Relaxed structures from a DFT study of HexSH adsorbed on bare W(110)

They can include metastable forms and reference structures, such as a clean host or a free molecule. Learned potentials proposed many of the starting structures, and made any amorphous part.

A slab (C6H14SW64), relaxed in r2SCAN+rVV10 with the first 32 atoms held:
85
Lattice="10.9511 0 0 -3.6504 10.3248 0 0 0 31" pbc="T T F"
W 0.913 1.291 5
W 3.65 1.291 5
W 6.388 1.291 5
W 9.126 1.291 5
W 0 3.872 5
W 2.738 3.872 5
W 5.476 3.872 5
W 8.213 3.872 5
W -0.913 6.453 5
W 1.825 6.453 5
W 4.563 6.453 5
W 7.301 6.453 5
W -1.825 9.034 5
W 0.913 9.034 5
W 3.65 9.034 5
W 6.388 9.034 5
W 0 0 7.235
W 2.738 0 7.235
W 5.476 0 7.235
W 8.213 0 7.235
W -0.913 2.581 7.235
W 1.825 2.581 7.235
W 4.563 2.581 7.235
W 7.301 2.581 7.235
W -1.825 5.162 7.235
W 0.913 5.162 7.235
W 3.65 5.162 7.235
W 6.388 5.162 7.235
W -2.738 7.744 7.235
W 0 7.744 7.235
W 2.738 7.744 7.235
W 5.476 7.744 7.235
W 0.911 1.287 9.482
W 3.652 1.288 9.475
W 6.388 1.294 9.475
W 9.127 1.294 9.482
W -0.001 3.873 9.479
W 2.739 3.858 9.468
W 5.469 3.875 9.48
W 8.212 3.871 9.477
W 1.832 6.45 9.487
W -0.915 6.455 9.472
W 4.554 6.457 9.486
W 7.301 6.45 9.47
W -1.824 9.034 9.479
W 0.92 9.031 9.484
W 3.65 9.049 9.469
W 6.39 9.033 9.478
W -0.001 0 11.648
W 8.209 0.007 11.634
W -0.909 2.578 11.646
W 1.826 2.572 11.635
W 4.563 2.582 11.639
W 7.299 2.583 11.645
W 0.887 5.148 11.614
W 6.404 5.175 11.638
W 9.121 5.167 11.639
W -2.733 7.742 11.644
W -0.018 7.735 11.648
W 5.499 7.757 11.616
W -0.914 10.321 11.645
W 1.82 10.32 11.645
W 3.682 5.134 11.701
W 2.709 7.769 11.707
S 3.187 6.449 13.684
H 6.992 2.888 14.365
H 2.155 6.129 14.518
H 5.317 7.032 14.528
H 9.17 4.192 14.632
H 6.816 5.295 14.659
H 4.636 4.091 14.836
C 4.359 6.886 15.037
H 9.32 2.509 15.13
C 7.312 3.321 15.329
C 8.825 3.454 15.365
H 4.01 7.85 15.412
C 6.601 4.653 15.528
C 5.098 4.514 15.737
H 6.979 2.606 16.091
C 4.407 5.822 16.121
H 9.165 3.784 16.351
H 7.039 5.169 16.394
H 4.92 3.789 16.538
H 3.384 5.621 16.462
H 4.925 6.264 16.981

A slab (C6H14SW64), relaxed in r2SCAN+rVV10 with the first 32 atoms held:
85
Lattice="10.9511 0 0 -3.6504 10.3248 0 0 0 31" pbc="T T F"
W 0.913 1.291 5
W 3.65 1.291 5
W 6.388 1.291 5
W 9.126 1.291 5
W 0 3.872 5
W 2.738 3.872 5
W 5.476 3.872 5
W 8.213 3.872 5
W -0.913 6.453 5
W 1.825 6.453 5
W 4.563 6.453 5
W 7.301 6.453 5
W -1.825 9.034 5
W 0.913 9.034 5
W 3.65 9.034 5
W 6.388 9.034 5
W 0 0 7.235
W 2.738 0 7.235
W 5.476 0 7.235
W 8.213 0 7.235
W -0.913 2.581 7.235
W 1.825 2.581 7.235
W 4.563 2.581 7.235
W 7.301 2.581 7.235
W -1.825 5.162 7.235
W 0.913 5.162 7.235
W 3.65 5.162 7.235
W 6.388 5.162 7.235
W -2.738 7.744 7.235
W 0 7.744 7.235
W 2.738 7.744 7.235
W 5.476 7.744 7.235
W 0.91 1.293 9.477
W 3.65 1.276 9.466
W 6.381 1.292 9.483
W 9.125 1.291 9.479
W 0 3.875 9.471
W 2.747 3.869 9.488
W 5.469 3.874 9.486
W 8.217 3.87 9.472
W -0.911 6.454 9.479
W 1.832 6.45 9.483
W 4.562 6.465 9.47
W 7.302 6.451 9.479
W -1.828 9.031 9.479
W 0.913 9.03 9.474
W 3.649 9.036 9.475
W 6.388 9.038 9.481
W 0.002 -0.001 11.647
W 5.483 0.005 11.638
W 8.215 0.004 11.644
W 1.803 2.572 11.619
W 7.322 2.59 11.647
W 10.035 2.584 11.646
W -1.82 5.157 11.643
W 0.901 5.152 11.643
W 6.417 5.177 11.613
W 2.738 7.743 11.642
W 8.205 7.745 11.64
W 5.472 7.752 11.636
W -0.91 10.323 11.627
W 4.594 2.555 11.7
W 3.623 5.189 11.706
W -0.005 7.741 11.65
S 4.169 3.87 13.682
H -0.312 7.554 14.196
H 5.226 4.189 14.485
H 2.03 3.535 14.636
H 2.13 8.04 14.648
H 1.354 5.704 14.687
H -0.074 9.158 14.906
C 3.029 3.44 15.069
C 0.029 8.089 15.099
H 3.22 2.388 15.286
H 3.737 6.181 15.257
C 1.454 7.7 15.446
C 1.625 6.199 15.631
H -0.673 7.808 15.889
C 3.045 5.825 16.031
C 3.256 4.334 16.277
H 0.917 5.833 16.386
H 1.774 8.223 16.355
H 4.266 4.158 16.663
H 3.314 6.366 16.945
H 2.57 3.99 17.061

A slab (C6H14SW64), relaxed in r2SCAN+rVV10 with the first 32 atoms held:
85
Lattice="10.9511 0 0 -3.6504 10.3248 0 0 0 31" pbc="T T F"
W 0.913 1.291 5
W 3.65 1.291 5
W 6.388 1.291 5
W 9.126 1.291 5
W 0 3.872 5
W 2.738 3.872 5
W 5.476 3.872 5
W 8.213 3.872 5
W -0.913 6.453 5
W 1.825 6.453 5
W 4.563 6.453 5
W 7.301 6.453 5
W -1.825 9.034 5
W 0.913 9.034 5
W 3.65 9.034 5
W 6.388 9.034 5
W 0 0 7.235
W 2.738 0 7.235
W 5.476 0 7.235
W 8.213 0 7.235
W -0.913 2.581 7.235
W 1.825 2.581 7.235
W 4.563 2.581 7.235
W 7.301 2.581 7.235
W -1.825 5.162 7.235
W 0.913 5.162 7.235
W 3.65 5.162 7.235
W 6.388 5.162 7.235
W -2.738 7.744 7.235
W 0 7.744 7.235
W 2.738 7.744 7.235
W 5.476 7.744 7.235
W 0.9 1.287 9.47
W 3.645 1.296 9.489
W 6.384 1.296 9.482
W 9.124 1.29 9.474
W 0.006 3.866 9.482
W 2.744 3.865 9.488
W 5.49 3.876 9.469
W 8.218 3.871 9.473
W -0.912 6.452 9.478
W 1.822 6.454 9.47
W 4.56 6.455 9.476
W 7.304 6.456 9.481
W -1.823 9.033 9.482
W 0.916 9.034 9.472
W 3.65 9.035 9.478
W 6.386 9.032 9.482
W 10.945 0.002 11.635
W -0.909 2.585 11.644
W 7.304 2.574 11.64
W -1.821 5.16 11.639
W 0.914 5.18 11.645
W 3.653 5.189 11.613
W 6.396 5.16 11.629
W 0.006 7.739 11.645
W 2.733 7.747 11.643
W 5.474 7.743 11.643
W 8.211 7.743 11.65
W -0.915 10.296 11.619
W 1.823 10.304 11.647
W 4.561 10.322 11.643
W 1.795 2.605 11.709
W 4.602 2.561 11.704
S 3.206 2.603 13.687
H 3.229 1.539 14.542
H 3.377 4.821 14.498
H 7.863 4.91 14.583
H 7.412 7.398 14.586
H 5.521 5.665 14.747
H 5.884 3.208 14.91
C 3.164 3.881 15.017
H -1.956 7.017 15.265
H 2.127 3.907 15.355
C 7.921 6.897 15.419
C 7.521 5.432 15.489
C 6.016 5.237 15.632
C 5.617 3.776 15.81
C 4.139 3.574 16.141
H 8.033 4.945 16.327
H 7.645 7.428 16.334
H 3.967 2.548 16.487
H 5.656 5.819 16.491
H 6.209 3.347 16.626
H 3.867 4.22 16.985

A slab (C6H14SW64), relaxed in r2SCAN+rVV10 with the first 32 atoms held:
85
Lattice="10.9511 0 0 -3.6504 10.3248 0 0 0 31" pbc="T T F"
W 0.913 1.291 5
W 3.65 1.291 5
W 6.388 1.291 5
W 9.126 1.291 5
W 0 3.872 5
W 2.738 3.872 5
W 5.476 3.872 5
W 8.213 3.872 5
W -0.913 6.453 5
W 1.825 6.453 5
W 4.563 6.453 5
W 7.301 6.453 5
W -1.825 9.034 5
W 0.913 9.034 5
W 3.65 9.034 5
W 6.388 9.034 5
W 0 0 7.235
W 2.738 0 7.235
W 5.476 0 7.235
W 8.213 0 7.235
W -0.913 2.581 7.235
W 1.825 2.581 7.235
W 4.563 2.581 7.235
W 7.301 2.581 7.235
W -1.825 5.162 7.235
W 0.913 5.162 7.235
W 3.65 5.162 7.235
W 6.388 5.162 7.235
W -2.738 7.744 7.235
W 0 7.744 7.235
W 2.738 7.744 7.235
W 5.476 7.744 7.235
W 0.911 1.287 9.482
W 3.652 1.289 9.476
W 6.387 1.294 9.475
W 9.128 1.293 9.481
W -0.002 3.874 9.48
W 2.738 3.858 9.468
W 5.469 3.875 9.481
W 8.214 3.873 9.478
W 1.833 6.449 9.487
W 7.302 6.449 9.469
W -0.914 6.454 9.472
W 4.554 6.456 9.484
W -1.825 9.034 9.479
W 0.918 9.03 9.485
W 3.648 9.048 9.47
W 6.389 9.034 9.475
W -0.001 0.002 11.649
W 8.209 0.009 11.633
W -0.911 2.575 11.645
W 1.827 2.575 11.637
W 4.565 2.581 11.642
W 7.301 2.579 11.637
W 0.891 5.149 11.614
W 6.401 5.167 11.641
W -2.733 7.748 11.634
W -0.016 7.735 11.646
W 5.502 7.761 11.608
W -0.914 10.323 11.646
W 1.82 10.324 11.648
W 3.683 5.14 11.7
W 9.123 5.163 11.652
W 2.705 7.771 11.706
S 3.278 6.492 13.679
H 8.808 5.192 14.107
H 6.217 4.996 14.262
H 5.287 7.522 14.398
H 2.299 6.17 14.577
H 7.44 7.07 14.939
H -0.93 7.258 14.892
C 4.49 7.024 14.961
C 8.84 5.465 15.182
H 0.025 5.795 15.151
C 6.314 5.26 15.33
C 7.53 6.153 15.538
C -0.886 6.319 15.453
H 3.954 7.787 15.529
H 8.916 4.507 15.708
H 6.474 4.306 15.843
C 5.004 5.874 15.821
H 4.232 5.1 15.891
H -0.805 6.562 16.516
H 7.567 6.472 16.588
H 5.149 6.247 16.841

A slab (C6H14SW64), relaxed in r2SCAN+rVV10 with the first 32 atoms held:
85
Lattice="10.9511 0 0 -3.6504 10.3248 0 0 0 31" pbc="T T F"
W 0.913 1.291 5
W 3.65 1.291 5
W 6.388 1.291 5
W 9.126 1.291 5
W 0 3.872 5
W 2.738 3.872 5
W 5.476 3.872 5
W 8.213 3.872 5
W -0.913 6.453 5
W 1.825 6.453 5
W 4.563 6.453 5
W 7.301 6.453 5
W -1.825 9.034 5
W 0.913 9.034 5
W 3.65 9.034 5
W 6.388 9.034 5
W 0 0 7.235
W 2.738 0 7.235
W 5.476 0 7.235
W 8.213 0 7.235
W -0.913 2.581 7.235
W 1.825 2.581 7.235
W 4.563 2.581 7.235
W 7.301 2.581 7.235
W -1.825 5.162 7.235
W 0.913 5.162 7.235
W 3.65 5.162 7.235
W 6.388 5.162 7.235
W -2.738 7.744 7.235
W 0 7.744 7.235
W 2.738 7.744 7.235
W 5.476 7.744 7.235
W 3.659 1.314 9.448
W 0.918 1.289 9.484
W 6.394 1.29 9.481
W 9.135 1.284 9.482
W 0.003 3.872 9.47
W 2.737 3.876 9.476
W 5.476 3.872 9.479
W 8.216 3.865 9.481
W 7.283 6.439 9.455
W -0.925 6.456 9.487
W 1.815 6.46 9.486
W 4.558 6.453 9.477
W -1.822 9.032 9.484
W 0.906 9.043 9.485
W 3.652 9.03 9.471
W 6.394 9.027 9.488
W 2.738 0.043 11.646
W 5.482 0 11.629
W -0.897 2.585 11.644
W 1.823 2.588 11.638
W 4.564 2.579 11.64
W 7.305 2.583 11.64
W 3.667 5.154 11.637
W 6.394 5.165 11.632
W 9.123 5.156 11.631
W 5.467 7.74 11.648
W 4.564 10.308 11.643
W 10.907 0.029 11.672
W 0.911 5.155 11.664
W 0.02 7.728 11.715
W 2.745 7.745 11.665
W 8.176 7.717 11.678
H 1.292 6.836 12.801
S -1.414 8.782 13.39
H 4.621 2.459 14.079
H 1.077 10.29 14.149
H 2.595 3.697 14.939
H 2.734 1.157 14.991
H 4.071 4.646 15.106
C 4.383 2.5 15.164
H 0.89 8.149 15.241
C -1.174 8.72 15.222
C 0.875 10.301 15.234
C 3.683 1.205 15.542
C 3.561 3.743 15.45
H -1.521 7.725 15.505
C 0.269 8.959 15.637
H -1.862 9.468 15.617
H 5.508 0.069 15.708
H 5.363 2.561 15.652
H 3.371 3.847 16.522
H 3.424 1.227 16.61
H 0.289 8.862 16.73

A slab (C6H14SW64), relaxed in r2SCAN+rVV10 with the first 32 atoms held:
85
Lattice="10.9511 0 0 -3.6504 10.3248 0 0 0 31" pbc="T T F"
W 0.913 1.291 5
W 3.65 1.291 5
W 6.388 1.291 5
W 9.126 1.291 5
W 0 3.872 5
W 2.738 3.872 5
W 5.476 3.872 5
W 8.213 3.872 5
W -0.913 6.453 5
W 1.825 6.453 5
W 4.563 6.453 5
W 7.301 6.453 5
W -1.825 9.034 5
W 0.913 9.034 5
W 3.65 9.034 5
W 6.388 9.034 5
W 0 0 7.235
W 2.738 0 7.235
W 5.476 0 7.235
W 8.213 0 7.235
W -0.913 2.581 7.235
W 1.825 2.581 7.235
W 4.563 2.581 7.235
W 7.301 2.581 7.235
W -1.825 5.162 7.235
W 0.913 5.162 7.235
W 3.65 5.162 7.235
W 6.388 5.162 7.235
W -2.738 7.744 7.235
W 0 7.744 7.235
W 2.738 7.744 7.235
W 5.476 7.744 7.235
W 0.895 1.277 9.461
W 3.64 1.293 9.494
W 6.38 1.295 9.482
W 9.12 1.29 9.476
W 0.004 3.867 9.486
W 2.74 3.87 9.485
W 5.47 3.882 9.481
W 8.211 3.871 9.471
W -0.905 6.447 9.48
W 1.831 6.452 9.481
W 4.572 6.477 9.45
W 7.306 6.454 9.482
W -1.826 9.03 9.48
W 0.915 9.036 9.47
W 3.649 9.038 9.475
W 6.387 9.036 9.481
W 0.001 0.011 11.633
W 8.205 0.008 11.638
W 7.3 2.582 11.643
W 10.027 2.589 11.647
W 3.64 5.192 11.648
W 6.394 5.15 11.63
W 9.126 5.157 11.646
W 0.012 7.74 11.641
W 2.726 7.748 11.634
W 5.472 7.744 11.64
W -2.737 7.756 11.635
W 1.763 2.577 11.677
W 4.6 2.573 11.72
W 0.866 5.196 11.671
W -0.928 10.315 11.651
W 1.831 10.318 11.657
H 4.225 0.874 12.773
S 3.161 3.609 13.4
H 5.659 5.145 14.119
H 5.523 7.633 14.05
H 3.67 6.316 15.002
H 3.513 8.86 14.957
C 5.312 7.673 15.143
H 4.987 9.817 15.094
H 5.508 2.999 15.199
C 3.439 3.552 15.228
C 5.476 5.151 15.208
C 4.489 8.91 15.447
H 3.104 2.556 15.521
C 4.629 6.372 15.534
C 4.888 3.801 15.614
H 2.752 4.295 15.636
H 6.303 7.738 15.605
H 6.465 5.249 15.666
H 4.324 9.012 16.523
H 4.392 6.392 16.607
H 4.932 3.698 16.706

A slab (C6H14SW64), relaxed in rev-vdW-DF2 with the first 32 atoms held:
85
Lattice="10.9873 0 0 -3.6624 10.3589 0 0 0 31.1023" pbc="T T F"
W 0.916 1.295 5.016
W 3.662 1.295 5.016
W 6.409 1.295 5.016
W 9.156 1.295 5.016
W 0 3.885 5.016
W 2.747 3.885 5.016
W 5.494 3.885 5.016
W 8.24 3.885 5.016
W -0.916 6.474 5.016
W 1.831 6.474 5.016
W 4.578 6.474 5.016
W 7.325 6.474 5.016
W -1.831 9.064 5.016
W 0.916 9.064 5.016
W 3.662 9.064 5.016
W 6.409 9.064 5.016
W 0 0 7.259
W 2.747 0 7.259
W 5.494 0 7.259
W 8.24 0 7.259
W -0.916 2.59 7.259
W 1.831 2.59 7.259
W 4.578 2.59 7.259
W 7.325 2.59 7.259
W -1.831 5.179 7.259
W 0.916 5.179 7.259
W 3.662 5.179 7.259
W 6.409 5.179 7.259
W -2.747 7.77 7.259
W 0 7.77 7.259
W 2.747 7.77 7.259
W 5.494 7.77 7.259
W 0.915 1.292 9.509
W 3.664 1.292 9.503
W 6.408 1.298 9.503
W 9.157 1.297 9.509
W -0.001 3.885 9.504
W 2.748 3.871 9.496
W 5.486 3.889 9.508
W 8.239 3.884 9.504
W -0.918 6.476 9.499
W 1.839 6.472 9.514
W 4.568 6.478 9.513
W 7.326 6.473 9.497
W -1.83 9.063 9.506
W 0.924 9.06 9.511
W 3.662 9.079 9.496
W 6.412 9.063 9.504
W 0.887 5.159 11.643
W 5.518 7.787 11.646
W 0 0 11.681
W 8.238 0.009 11.668
W -0.913 2.586 11.678
W 1.831 2.58 11.669
W 4.578 2.59 11.674
W 7.322 2.592 11.676
W 3.698 5.148 11.73
W 6.425 5.193 11.671
W 9.15 5.183 11.673
W -2.742 7.768 11.677
W -0.019 7.759 11.679
W 2.715 7.797 11.734
W -0.915 10.355 11.676
W 1.828 10.355 11.678
S 3.185 6.468 13.724
H 7.095 2.934 14.472
H 2.134 6.137 14.553
H 5.312 7.077 14.602
H 9.234 4.309 14.676
H 6.843 5.359 14.713
H 4.69 4.105 14.874
C 4.346 6.906 15.105
H 9.445 2.651 15.27
C 7.4 3.407 15.431
C 8.912 3.596 15.455
H 3.973 7.867 15.491
C 6.638 4.721 15.599
C 5.133 4.537 15.79
H 7.096 2.696 16.221
C 4.399 5.825 16.178
H 9.246 3.995 16.427
H 7.051 5.271 16.467
H 3.368 5.591 16.499
H 4.964 3.794 16.589
H 4.891 6.27 17.062

A slab (C6H14SW64), relaxed in vdW-DF2 with the first 32 atoms held:
85
Lattice="11.2424 0 0 -3.7475 10.5994 0 0 0 31.8246" pbc="T T F"
W 0.937 1.325 5.133
W 3.747 1.325 5.133
W 6.558 1.325 5.133
W 9.369 1.325 5.133
W 0 3.975 5.133
W 2.811 3.975 5.133
W 5.622 3.975 5.133
W 8.431 3.975 5.133
W -0.937 6.625 5.133
W 1.873 6.625 5.133
W 4.684 6.625 5.133
W 7.495 6.625 5.133
W -1.874 9.274 5.133
W 0.937 9.274 5.133
W 3.747 9.274 5.133
W 6.558 9.274 5.133
W 0 0 7.427
W 2.811 0 7.427
W 5.622 0 7.427
W 8.431 0 7.427
W -0.937 2.65 7.427
W 1.873 2.65 7.427
W 4.684 2.65 7.427
W 7.495 2.65 7.427
W -1.874 5.299 7.427
W 0.937 5.299 7.427
W 3.747 5.299 7.427
W 6.558 5.299 7.427
W -2.811 7.95 7.427
W 0 7.95 7.427
W 2.811 7.95 7.427
W 5.622 7.95 7.427
W 0.936 1.323 9.734
W 3.75 1.321 9.727
W 6.557 1.328 9.726
W 9.371 1.326 9.733
W -0.002 3.975 9.728
W 2.813 3.963 9.724
W 5.612 3.98 9.732
W 8.431 3.974 9.727
W -0.939 6.627 9.722
W 1.884 6.623 9.742
W 4.672 6.627 9.742
W 7.497 6.622 9.72
W -1.872 9.274 9.729
W 0.948 9.269 9.736
W 3.746 9.288 9.723
W 6.562 9.274 9.726
W 8.434 0.011 11.944
W 1.87 2.638 11.945
W 7.491 2.652 11.948
W 0.899 5.271 11.914
W 6.575 5.312 11.944
W 9.361 5.301 11.949
W 5.655 7.974 11.915
W 0.002 0.002 11.957
W 10.305 2.644 11.956
W 4.683 2.653 11.95
W 3.789 5.263 12.013
W -2.803 7.947 11.951
W -0.02 7.937 11.952
W 2.775 7.982 12.02
W -0.934 10.595 11.951
W 1.875 10.593 11.954
S 3.257 6.618 14.106
H 2.193 6.294 14.906
H 7.19 3.098 15.134
H 5.376 7.247 15.076
H 9.345 4.44 15.287
H 4.82 4.276 15.415
H 6.98 5.559 15.382
C 4.407 7.086 15.55
H 9.541 2.809 15.928
H 4.018 8.043 15.901
C 7.497 3.579 16.073
C 9.026 3.761 16.084
C 6.733 4.909 16.232
C 5.204 4.723 16.339
C 4.432 6.025 16.66
H 7.203 2.893 16.878
H 3.401 5.784 16.944
H 9.364 4.179 17.037
H 4.993 4.003 17.138
H 7.094 5.426 17.132
H 4.882 6.498 17.542

A slab (C6H14SW64), relaxed in rev-vdW-DF2 with the first 32 atoms held:
85
Lattice="10.9873 0 0 -3.6624 10.3589 0 0 0 31.1023" pbc="T T F"
W 0.916 1.295 5.016
W 3.662 1.295 5.016
W 6.409 1.295 5.016
W 9.156 1.295 5.016
W 0 3.885 5.016
W 2.747 3.885 5.016
W 5.494 3.885 5.016
W 8.24 3.885 5.016
W -0.916 6.474 5.016
W 1.831 6.474 5.016
W 4.578 6.474 5.016
W 7.325 6.474 5.016
W -1.831 9.064 5.016
W 0.916 9.064 5.016
W 3.662 9.064 5.016
W 6.409 9.064 5.016
W 0 0 7.259
W 2.747 0 7.259
W 5.494 0 7.259
W 8.24 0 7.259
W -0.916 2.59 7.259
W 1.831 2.59 7.259
W 4.578 2.59 7.259
W 7.325 2.59 7.259
W -1.831 5.179 7.259
W 0.916 5.179 7.259
W 3.662 5.179 7.259
W 6.409 5.179 7.259
W -2.747 7.77 7.259
W 0 7.77 7.259
W 2.747 7.77 7.259
W 5.494 7.77 7.259
W 0.899 1.283 9.49
W 3.652 1.297 9.52
W 6.403 1.297 9.507
W 9.152 1.295 9.504
W 0.004 3.878 9.512
W 2.75 3.882 9.512
W 5.488 3.896 9.507
W 8.239 3.883 9.498
W -0.909 6.47 9.505
W 1.839 6.473 9.508
W 4.585 6.497 9.48
W 7.33 6.474 9.509
W -1.833 9.061 9.506
W 0.919 9.065 9.498
W 3.661 9.067 9.503
W 6.408 9.066 9.511
W -0.001 0.01 11.67
W 8.233 0.007 11.672
W 1.772 2.595 11.712
W 4.629 2.572 11.739
W 7.328 2.59 11.673
W 10.064 2.596 11.68
W 0.863 5.217 11.69
W 3.646 5.206 11.689
W 6.415 5.171 11.661
W 9.153 5.176 11.678
W -2.746 7.781 11.668
W 0.009 7.769 11.673
W 2.738 7.769 11.671
W 5.491 7.769 11.673
W -0.937 10.346 11.681
W 1.842 10.345 11.686
H 4.246 0.871 12.81
S 3.22 3.587 13.451
H 5.764 5.084 14.129
H 5.654 7.591 14.14
H 3.811 6.253 15.13
H 3.681 8.817 15.144
H 5.64 2.902 15.167
C 5.621 5.063 15.235
C 5.479 7.598 15.247
C 3.569 3.472 15.282
H 5.181 9.757 15.285
H 3.237 2.459 15.554
C 5.035 3.703 15.626
C 4.799 6.286 15.628
C 4.676 8.837 15.618
H 2.894 4.209 15.739
H 6.638 5.139 15.657
H 6.493 7.644 15.682
H 5.118 3.57 16.722
H 4.604 6.276 16.717
H 4.531 8.902 16.708

A slab (C6H14SW64), relaxed in vdW-DF2 with the first 32 atoms held:
85
Lattice="11.2424 0 0 -3.7475 10.5994 0 0 0 31.8246" pbc="T T F"
W 0.937 1.325 5.133
W 3.747 1.325 5.133
W 6.558 1.325 5.133
W 9.369 1.325 5.133
W 0 3.975 5.133
W 2.811 3.975 5.133
W 5.622 3.975 5.133
W 8.431 3.975 5.133
W -0.937 6.625 5.133
W 1.873 6.625 5.133
W 4.684 6.625 5.133
W 7.495 6.625 5.133
W -1.874 9.274 5.133
W 0.937 9.274 5.133
W 3.747 9.274 5.133
W 6.558 9.274 5.133
W 0 0 7.427
W 2.811 0 7.427
W 5.622 0 7.427
W 8.431 0 7.427
W -0.937 2.65 7.427
W 1.873 2.65 7.427
W 4.684 2.65 7.427
W 7.495 2.65 7.427
W -1.874 5.299 7.427
W 0.937 5.299 7.427
W 3.747 5.299 7.427
W 6.558 5.299 7.427
W -2.811 7.95 7.427
W 0 7.95 7.427
W 2.811 7.95 7.427
W 5.622 7.95 7.427
W 0.92 1.315 9.714
W 3.737 1.33 9.749
W 6.551 1.328 9.731
W 9.364 1.324 9.728
W 0.004 3.968 9.734
W 2.815 3.972 9.745
W 5.614 3.985 9.734
W 8.43 3.973 9.721
W -0.933 6.622 9.728
W 1.883 6.623 9.732
W 4.688 6.645 9.707
W 7.5 6.625 9.732
W -1.876 9.274 9.731
W 0.941 9.276 9.722
W 3.745 9.278 9.725
W 6.556 9.275 9.734
W -0.002 0.006 11.946
W 8.42 0.007 11.948
W 7.495 2.656 11.948
W 6.566 5.302 11.928
W 0.007 7.949 11.945
W 2.804 7.949 11.946
W 5.617 7.951 11.94
W 8.426 7.961 11.949
W 4.751 2.63 12.023
W 1.8 2.658 11.992
W 10.303 2.653 11.954
W 0.876 5.345 11.955
W 3.737 5.332 11.98
W 9.363 5.295 11.953
W -0.97 10.582 11.954
W 1.888 10.58 11.96
H 4.357 0.864 13.079
S 3.302 3.634 13.796
H 5.762 5.209 14.851
H 5.582 7.725 15.026
C 3.535 3.412 15.687
H 3.659 6.242 15.704
H 3.401 8.795 15.701
H 5.641 2.961 15.767
H 3.247 2.373 15.854
C 5.51 5.121 15.915
H 2.783 4.073 16.117
C 5.235 7.668 16.068
C 4.955 3.703 16.188
H 4.775 9.803 16.161
C 4.58 6.29 16.298
C 4.283 8.845 16.347
H 6.459 5.218 16.454
H 6.132 7.755 16.691
H 4.931 3.526 17.272
H 4.279 6.199 17.35
H 3.94 8.836 17.386
